Relaxed structures from a DFT study of the reaction Hf* + SiCl4(g) → [1 Si in Hf's place]* + HfCl4(g) at a top Hf atom (originally bonded to 6 O) on bare monoclinic HfO2(-111)

They can include metastable forms and reference structures, such as a clean host or a free molecule. Learned potentials proposed many of the starting structures, and made any amorphous part.

A slab (Hf35O72Si), relaxed in r2SCAN+rVV10 with the first 36 atoms held:
108
Lattice="11.8704 0 0 -4.9449 11.0328 0 0 0 27.5" pbc="T T F"
O 7.925 3.174 6
O 2.319 6.852 6
O -3.286 10.529 6
O 10.59 0.415 6.448
O 4.985 4.093 6.448
O -0.62 7.771 6.448
O 4.385 0.5 6.553
O -1.22 4.177 6.553
O 5.045 7.855 6.553
O 8.164 0.628 6.949
Hf 9.442 2.306 6.904
O 2.559 4.306 6.949
Hf 3.837 5.984 6.904
O -3.046 7.983 6.949
Hf -1.768 9.662 6.904
O 1.771 1.988 7.136
O 8.036 5.665 7.136
O 2.431 9.343 7.136
Hf 3.791 2.556 7.16
Hf -1.815 6.234 7.16
Hf 4.451 9.911 7.16
Hf 6.25 0.095 7.445
Hf 0.579 0.316 7.425
Hf 0.645 3.773 7.445
Hf 6.844 3.994 7.425
Hf 6.91 7.45 7.445
Hf 1.239 7.671 7.425
O 5.826 2.099 7.943
O 0.221 5.776 7.943
O 6.486 9.454 7.943
O -0.571 2.208 8.154
O 5.695 5.886 8.154
O 0.089 9.564 8.154
O 8.513 3.061 8.492
O 2.908 6.738 8.492
O -2.697 10.416 8.492
O 3.752 2.878 9.141
O -1.891 6.553 9.122
O 4.389 10.243 9.127
O 6.643 0.21 9.519
O 1.044 3.849 9.482
O 7.286 7.501 9.513
O 0.23 0.261 9.712
O 6.509 3.941 9.714
O 0.869 7.611 9.717
Hf -0.145 5.713 10.044
Hf 6.123 9.375 10.045
Hf 5.516 2.035 10.053
O 4.235 0.436 10.231
Hf -0.271 2.224 10.22
O -1.392 4.104 10.166
O 4.871 7.769 10.222
Hf 5.99 5.9 10.317
Hf 0.371 9.591 10.273
Hf 8.563 3.522 10.469
Hf 2.922 7.209 10.488
O -1.586 9.032 10.54
Hf -2.668 10.884 10.49
O 9.669 1.677 10.591
O 4.041 5.336 10.578
Hf 2.763 3.753 10.738
Hf -2.844 7.439 10.737
Hf 8.376 0.081 10.76
O 1.775 1.823 11.045
O 2.398 9.171 11.015
O 8.056 5.426 11.146
O 7.307 2.005 11.349
O 1.601 5.584 11.265
O -4.007 9.305 11.258
O -1.114 6.622 11.62
O 5.147 10.229 11.641
O 4.538 2.897 11.656
O -0.165 2.823 12.152
O 6.007 6.401 12.318
O 0.333 9.979 12.302
O 3.132 7.193 12.614
O -2.416 10.952 12.616
O 2.414 3.667 12.824
O -3.235 7.423 12.776
O 2.99 10.97 12.768
O 9.349 3.519 13.085
Hf 1.392 1.773 13.281
Hf 1.943 5.656 13.316
Hf -3.669 9.393 13.324
Hf 2 9.084 13.368
Hf 7.695 1.931 13.484
Si -0.874 3.555 13.46
Hf 7.695 5.545 13.531
O 0.16 0.136 13.579
Hf 4.515 3.224 13.611
O 6.625 3.77 13.617
O -0.164 5.058 13.556
Hf -1.251 6.994 13.641
Hf 5.038 10.52 13.668
O 0.849 7.359 13.808
O 5.717 1.473 13.868
Hf 5.015 7.131 13.876
O 6.333 8.806 13.9
Hf -0.563 10.831 13.873
O 3.832 5.253 14.196
O -1.801 9.031 14.23
O 3.246 1.714 14.299
O 3.854 8.951 14.312
O 9.195 1.132 14.513
O 0.023 2.691 14.52
O -2.491 5.847 14.584
O 0.936 9.936 14.775
O 6.467 6.263 14.859

A slab (Hf35O72Si), relaxed in r2SCAN+rVV10 with the first 36 atoms held:
108
Lattice="11.8704 0 0 -4.9449 11.0328 0 0 0 27.5" pbc="T T F"
O 7.925 3.174 6
O 2.319 6.852 6
O -3.286 10.529 6
O 10.59 0.415 6.448
O 4.985 4.093 6.448
O -0.62 7.771 6.448
O 4.385 0.5 6.553
O -1.22 4.177 6.553
O 5.045 7.855 6.553
O 8.164 0.628 6.949
Hf 9.442 2.306 6.904
O 2.559 4.306 6.949
Hf 3.837 5.984 6.904
O -3.046 7.983 6.949
Hf -1.768 9.662 6.904
O 1.771 1.988 7.136
O 8.036 5.665 7.136
O 2.431 9.343 7.136
Hf 3.791 2.556 7.16
Hf -1.815 6.234 7.16
Hf 4.451 9.911 7.16
Hf 6.25 0.095 7.445
Hf 0.579 0.316 7.425
Hf 0.645 3.773 7.445
Hf 6.844 3.994 7.425
Hf 6.91 7.45 7.445
Hf 1.239 7.671 7.425
O 5.826 2.099 7.943
O 0.221 5.776 7.943
O 6.486 9.454 7.943
O -0.571 2.208 8.154
O 5.695 5.886 8.154
O 0.089 9.564 8.154
O 8.513 3.061 8.492
O 2.908 6.738 8.492
O -2.697 10.416 8.492
O 3.717 2.831 9.145
O -1.805 6.625 9.099
O 4.373 10.227 9.15
O 6.65 0.158 9.517
O 1.029 3.825 9.499
O 7.234 7.612 9.473
O 0.216 0.257 9.723
O 6.418 3.9 9.739
O 0.928 7.621 9.771
Hf 6.14 9.378 10
Hf 5.506 2.011 10.055
Hf -0.148 5.69 10.05
O 4.238 0.414 10.292
Hf -0.312 2.226 10.29
O -1.381 4.093 10.252
Hf 5.994 5.904 10.276
Hf 0.386 9.58 10.282
O 4.876 7.762 10.353
Hf 8.494 3.592 10.48
O 3.988 5.333 10.544
Hf 2.929 7.175 10.516
O -1.552 9.025 10.532
Hf -2.657 10.853 10.476
O 9.628 1.686 10.598
O 8.061 5.587 10.561
Hf 2.768 3.722 10.743
Hf -2.851 7.406 10.695
Hf 8.376 0.095 10.828
O 1.755 1.778 11.072
O 2.468 9.199 11.182
O 7.223 1.889 11.309
O 1.552 5.508 11.313
O -3.968 9.277 11.251
O -1.129 6.562 11.639
O 5.205 10.243 11.617
O 4.545 2.928 11.673
O 0.375 9.875 12.332
O -0.278 2.539 12.363
O 5.993 6.083 12.369
O 8.309 3.916 12.495
O -2.389 10.86 12.643
O 3.02 7.094 12.65
O 8.561 7.235 12.749
O 2.379 3.554 12.832
O 8.275 0.19 13.016
Hf 1.505 1.631 13.29
Hf -3.615 9.257 13.29
Hf 7.674 2.207 13.36
Hf 1.837 5.506 13.359
Hf 1.951 8.934 13.402
O 5.712 1.392 13.635
O 6.285 8.637 13.575
Hf 5.193 10.346 13.556
Hf 4.478 3.151 13.658
O -0.281 4.801 13.725
Hf -1.336 6.812 13.664
Si -0.76 3.18 13.841
Hf 7.544 5.468 13.762
Hf 4.901 7.011 13.812
O -4.724 11.002 13.766
O 0.772 7.236 13.853
Hf -0.49 10.805 13.864
O 9.649 2.49 14.17
O 6.436 3.698 14.172
O 3.716 5.187 14.212
O -1.8 8.842 14.176
O 3.874 8.901 14.257
O 3.306 1.612 14.356
O 0.439 2.534 14.733
O 9.263 5.759 14.703
O 0.953 9.881 14.81
O 6.263 6.332 14.993

A slab (Hf35O72Si), relaxed in r2SCAN+rVV10 with the first 36 atoms held:
108
Lattice="11.8704 0 0 -4.9449 11.0328 0 0 0 27.5" pbc="T T F"
O 7.925 3.174 6
O 2.319 6.852 6
O -3.286 10.529 6
O 10.59 0.415 6.448
O 4.985 4.093 6.448
O -0.62 7.771 6.448
O 4.385 0.5 6.553
O -1.22 4.177 6.553
O 5.045 7.855 6.553
O 8.164 0.628 6.949
Hf 9.442 2.306 6.904
O 2.559 4.306 6.949
Hf 3.837 5.984 6.904
O -3.046 7.983 6.949
Hf -1.768 9.662 6.904
O 1.771 1.988 7.136
O 8.036 5.665 7.136
O 2.431 9.343 7.136
Hf 3.791 2.556 7.16
Hf -1.815 6.234 7.16
Hf 4.451 9.911 7.16
Hf 6.25 0.095 7.445
Hf 0.579 0.316 7.425
Hf 0.645 3.773 7.445
Hf 6.844 3.994 7.425
Hf 6.91 7.45 7.445
Hf 1.239 7.671 7.425
O 5.826 2.099 7.943
O 0.221 5.776 7.943
O 6.486 9.454 7.943
O -0.571 2.208 8.154
O 5.695 5.886 8.154
O 0.089 9.564 8.154
O 8.513 3.061 8.492
O 2.908 6.738 8.492
O -2.697 10.416 8.492
O 3.713 2.888 9.139
O -1.846 6.604 9.128
O 4.408 10.261 9.12
O 6.613 0.161 9.476
O 1.047 3.864 9.503
O 7.316 7.543 9.496
O 0.245 0.301 9.749
O 6.486 3.943 9.746
O 0.882 7.62 9.712
Hf 5.49 2.012 10.037
Hf -0.095 5.704 10.019
Hf 6.147 9.405 10.042
O -1.416 4.134 10.11
O 4.186 0.447 10.2
O 4.905 7.785 10.185
Hf -0.319 2.313 10.301
Hf 5.997 5.922 10.263
Hf 0.368 9.593 10.262
Hf 8.522 3.527 10.508
Hf 2.952 7.242 10.475
Hf -2.683 10.906 10.519
O 9.673 1.689 10.636
O 4.061 5.351 10.578
O -1.584 9.045 10.583
Hf 8.363 0.084 10.72
Hf -2.827 7.43 10.737
Hf 2.787 3.778 10.752
O 8.072 5.528 11.013
O 2.419 9.192 10.994
O 1.649 1.878 11.191
O 7.195 1.852 11.236
O 1.666 5.632 11.261
O -3.992 9.256 11.303
O -1.027 6.591 11.626
O 5.173 10.242 11.638
O 4.514 2.887 11.653
O -0.268 3.214 12.327
O 6.072 6.321 12.295
O 0.399 10.096 12.256
O 8.605 3.509 12.55
O 3.363 7.298 12.576
O -2.374 10.916 12.624
O 3.046 10.994 12.745
O 2.48 3.762 12.861
O -3.112 7.309 12.867
Hf 7.735 5.35 13.266
Hf 2.204 5.775 13.29
Hf 2.123 9.187 13.324
Hf -3.581 9.356 13.33
Hf 1.35 1.868 13.37
Hf 7.618 1.96 13.384
O 0.939 7.524 13.442
O 0.215 0.193 13.602
Hf 4.483 3.216 13.632
Hf -1.031 6.965 13.558
Hf 5.081 10.606 13.646
O 5.637 1.462 13.819
O 6.46 3.78 13.772
Si -0.616 3.976 13.777
Hf -0.523 10.826 13.842
Hf 5.218 7.149 13.902
O 6.425 8.855 13.905
O -1.959 5.04 13.992
O 0.348 5.31 14.007
O -1.69 8.923 14.205
O 3.173 1.722 14.33
O 3.974 5.348 14.253
O 3.956 9.026 14.335
O 9.241 1.302 14.358
O 0.11 2.847 14.691
O 6.775 6.275 14.739
O 0.997 9.946 14.745
